Relaxed surfaces of AuB6N4 (P-3)

Miller indices refer to the conventional cell with roughly a = 5.0 Å, c = 30.3 Å. A slab's termination, or an adsorbate's site, needn't be the most stable one. Unless it was free, the lattice is the bulk crystal's, which may come from another functional.

A (0001) slab (6 Au, 36 B and 24 N atoms), relaxed in r2SCAN with the first 34 atoms held:
66
Lattice="4.9889 0 0 -2.4944 4.3205 0 0 0 41.8303" pbc="T T F"
N 1.247 0.72 13.996
N 3.742 0.72 13.996
B 0 1.44 13.996
B 2.494 1.44 13.996
N 0 2.88 13.996
N 2.494 2.88 13.996
B -1.247 3.6 13.996
B 1.247 3.6 13.996
B 1.248 0.72 17.446
B 3.741 0.721 17.446
N 0 1.44 17.448
N 2.494 1.44 17.434
B 0 2.88 17.45
B 2.494 2.88 17.446
N -1.247 3.6 17.448
N 1.247 3.601 17.448
Au 0.834 1.504 21.06
Au -1.608 2.846 21.06
Au 0.775 4.29 21.06
B 0.035 0.99 23.036
B -1.655 3.795 23.036
B 1.62 3.856 23.036
B 1.488 0.834 24.07
B 3.523 0.872 24.07
B 2.472 2.615 24.07
B 0.022 1.706 24.646
B -1.028 3.449 24.646
B 1.006 3.487 24.646
B 0.875 0.465 25.68
B 4.149 0.525 25.68
B 2.459 3.331 25.68
Au 1.72 0.03 27.656
Au 4.103 1.474 27.656
Au 1.661 2.816 27.656
N 1.247 0.72 7.109
N 3.742 0.72 7.109
B 0 1.44 7.11
B 2.494 1.44 7.11
N 0 2.88 7.109
N 2.494 2.88 7.109
B -1.247 3.6 7.11
B 1.247 3.6 7.11
B 1.247 0.72 10.552
B 3.742 0.72 10.552
N 0 1.44 10.552
N 2.494 1.44 10.552
B 0 2.88 10.552
B 2.494 2.88 10.552
N -1.247 3.6 10.552
N 1.247 3.6 10.552
N 1.247 0.72 31.257
N 3.742 0.72 31.257
B 0 1.441 31.26
B 2.494 1.44 31.256
N 0 2.88 31.272
N 2.494 2.88 31.257
B -1.247 3.6 31.26
B 1.247 3.6 31.26
B 1.247 0.72 34.707
B 3.742 0.72 34.707
N 0 1.44 34.709
N 2.494 1.44 34.709
B 0 2.88 34.707
B 2.494 2.88 34.707
N -1.247 3.6 34.709
N 1.247 3.6 34.709
